Relaxed structures from a DFT study of the gas-phase reaction MoOF4 + HOSiH2OSiH2OH → Mo(OSiH2OSiH2OH)(OH)F4; second reactant: a molecular model of a pair of neighbouring silanols, surface modeled: silica

They can include metastable forms and fragments. Learned potentials proposed many of the starting structures.

The reactants' complex (4 F, 6 H, 1 Mo, 4 O and 2 Si atoms, singlet), relaxed in ωB97X-D3(BJ):
17
pbc="F F F"
Mo -1.216 -0.917 1.698
F -2.202 0.462 2.408
F -2.647 -1.418 0.663
F 0.31 0.04 2.223
F -0.097 -1.784 0.498
O -1.295 -2.022 2.9
O -1.064 0.676 -0.053
H -0.621 1.485 0.241
Si -0.79 0.285 -1.673
H -1.28 1.424 -2.478
H -1.547 -0.955 -1.901
O 0.797 0.081 -1.929
Si 2.199 0.35 -1.112
H 2.773 -0.955 -0.715
H 3.093 1.114 -2.005
O 1.902 1.29 0.204
H 1.683 0.843 1.032
